Relaxed surfaces of Te24Bi9Lu6Pb (Cm)

Miller indices refer to the conventional cell with roughly a = 15.0 Å, b = 8.7 Å, c = 21.6 Å, beta = 103.4°. A slab's termination, or an adsorbate's site, needn't be the most stable one. Unless it was free, the lattice is the bulk crystal's, which may come from another functional.

A (001) slab (9 Bi, 6 Lu, 1 Pb and 24 Te atoms), relaxed in RPBE with the first 24 atoms held:
40
Lattice="8.6765 0 0 4.3282 7.5199 0 0 0 33.0948" pbc="T T F"
Te 6.529 3.775 11.231
Te 10.81 3.774 11.23
Te 8.663 7.487 11.23
Te 13.003 7.519 11.203
Bi 8.676 5.017 13.242
Bi 6.508 1.245 13.395
Bi 2.164 1.251 13.391
Bi 4.325 5.019 13.395
Te 4.333 2.505 15.118
Te 8.675 2.526 15.102
Te 6.517 6.259 15.102
Te 10.82 6.257 15.105
Te 12.98 7.506 17.947
Te 6.515 3.767 17.978
Te 10.827 3.798 17.964
Te 8.693 7.489 17.964
Bi 6.505 1.231 19.667
Bi 4.312 5.024 19.667
Pb 2.172 1.256 19.759
Bi 8.693 5.027 19.8
Te 10.809 6.25 21.848
Te 4.364 2.524 21.925
Te 8.654 2.568 21.895
Te 6.543 6.219 21.895
Te 2.053 1.187 7.52
Te 6.612 1.186 7.516
Te 4.326 5.138 7.516
Te 8.666 5.011 7.651
Bi 4.334 2.506 8.931
Lu 8.668 2.53 9.272
Lu 6.516 6.251 9.272
Lu 10.813 6.253 9.272
Lu 6.529 3.775 23.833
Lu 10.83 3.766 23.81
Lu 8.666 7.507 23.81
Bi 0.02 0.011 24.141
Te 8.695 5.028 25.46
Te 2.284 1.321 25.586
Te 6.409 1.306 25.584
Te 4.329 4.903 25.584

A (001) slab with CO added as an adsorbate (9 Bi, 1 C, 6 Lu, 1 O, 1 Pb and 24 Te atoms), relaxed in RPBE with the first 32 atoms held:
42
Lattice="8.6765 0 0 4.3282 7.5199 0 0 0 33.0948" pbc="T T F"
Te 2.053 1.187 6.27
Te 6.612 1.186 6.266
Te 4.326 5.138 6.266
Te 8.666 5.011 6.401
Bi 4.334 2.506 7.681
Lu 8.668 2.53 8.022
Lu 6.516 6.251 8.022
Lu 10.813 6.253 8.022
Te 6.529 3.775 9.981
Te 10.81 3.774 9.98
Te 8.663 7.487 9.98
Te 13.003 7.519 9.953
Bi 8.676 5.017 11.992
Bi 6.508 1.245 12.145
Bi 2.164 1.251 12.141
Bi 4.325 5.019 12.145
Te 4.333 2.505 13.868
Te 8.675 2.526 13.852
Te 6.517 6.259 13.852
Te 10.82 6.257 13.855
Te 6.515 3.767 16.728
Te 10.827 3.798 16.714
Te 8.693 7.489 16.714
Te 12.98 7.506 16.697
Bi 6.505 1.231 18.417
Bi 4.312 5.024 18.417
Pb 2.172 1.256 18.509
Bi 8.693 5.027 18.55
Te 8.654 2.568 20.645
Te 6.543 6.219 20.645
Te 10.809 6.25 20.598
Te 4.364 2.524 20.675
Lu 6.529 3.775 22.58
Lu 10.828 3.766 22.557
Lu 8.665 7.506 22.557
Bi 0.016 0.008 22.895
Te 8.694 5.027 24.214
Te 2.279 1.318 24.334
Te 6.408 1.304 24.335
Te 4.327 4.903 24.335
O 3.387 2.263 28.84
C 2.57 1.516 29.114

A (001) slab with CO2H added as an adsorbate (9 Bi, 1 C, 1 H, 6 Lu, 2 O, 1 Pb and 24 Te atoms), relaxed in RPBE with the first 32 atoms held:
44
Lattice="8.6765 0 0 4.3282 7.5199 0 0 0 33.0948" pbc="T T F"
Te 2.053 1.187 6.27
Te 6.612 1.186 6.266
Te 4.326 5.138 6.266
Te 8.666 5.011 6.401
Bi 4.334 2.506 7.681
Lu 8.668 2.53 8.022
Lu 6.516 6.251 8.022
Lu 10.813 6.253 8.022
Te 6.529 3.775 9.981
Te 10.81 3.774 9.98
Te 8.663 7.487 9.98
Te 13.003 7.519 9.953
Bi 8.676 5.017 11.992
Bi 6.508 1.245 12.145
Bi 2.164 1.251 12.141
Bi 4.325 5.019 12.145
Te 4.333 2.505 13.868
Te 8.675 2.526 13.852
Te 6.517 6.259 13.852
Te 10.82 6.257 13.855
Te 6.515 3.767 16.728
Te 10.827 3.798 16.714
Te 8.693 7.489 16.714
Te 12.98 7.506 16.697
Bi 6.505 1.231 18.417
Bi 4.312 5.024 18.417
Pb 2.172 1.256 18.509
Bi 8.693 5.027 18.55
Te 8.654 2.568 20.645
Te 6.543 6.219 20.645
Te 10.809 6.25 20.598
Te 4.364 2.524 20.675
Lu 6.617 3.742 22.538
Lu 10.759 3.736 22.481
Lu 8.669 7.515 22.517
Bi 8.678 0.277 22.789
Te 4.316 4.984 24.161
Te 8.715 5.036 24.224
Te 2.302 1.36 24.326
Te 6.383 1.349 24.351
H 10.823 4.954 26.056
C 4.032 4.779 26.437
O 11.437 4.874 26.825
O 4.981 4.629 27.144

A (001) slab with CO2H added as an adsorbate (9 Bi, 1 C, 1 H, 6 Lu, 2 O, 1 Pb and 24 Te atoms), relaxed in RPBE with the first 32 atoms held:
44
Lattice="8.6765 0 0 4.3282 7.5199 0 0 0 33.0948" pbc="T T F"
Te 2.284 1.321 6.258
Te 6.409 1.306 6.26
Te 4.329 4.903 6.26
Te 8.695 5.028 6.385
Bi 0.02 0.011 7.704
Lu 6.529 3.775 8.012
Lu 10.83 3.766 8.035
Lu 8.666 7.507 8.035
Te 4.364 2.524 9.92
Te 8.654 2.568 9.95
Te 6.543 6.219 9.95
Te 10.809 6.25 9.997
Bi 8.693 5.027 12.045
Pb 2.172 1.256 12.086
Bi 6.505 1.231 12.178
Bi 4.312 5.024 12.178
Te 6.515 3.767 13.867
Te 10.827 3.798 13.881
Te 8.693 7.489 13.881
Te 12.98 7.506 13.898
Te 4.333 2.505 16.726
Te 8.675 2.526 16.743
Te 6.517 6.259 16.743
Te 10.82 6.257 16.74
Bi 6.508 1.245 18.45
Bi 4.325 5.019 18.45
Bi 2.164 1.251 18.453
Bi 8.676 5.017 18.602
Te 6.529 3.775 20.614
Te 10.81 3.774 20.615
Te 8.663 7.487 20.615
Te 13.003 7.519 20.642
Lu 8.605 2.573 22.483
Lu 6.529 6.161 22.514
Lu 10.824 6.252 22.518
Bi 4.567 2.657 22.815
Te 2.114 1.242 24.153
Te 8.682 5 24.214
Te 6.667 1.178 24.323
Te 4.352 5.2 24.344
H 9.617 3.029 26.076
C 1.747 1.313 26.433
O 9.846 2.446 26.838
O 2.094 0.409 27.129
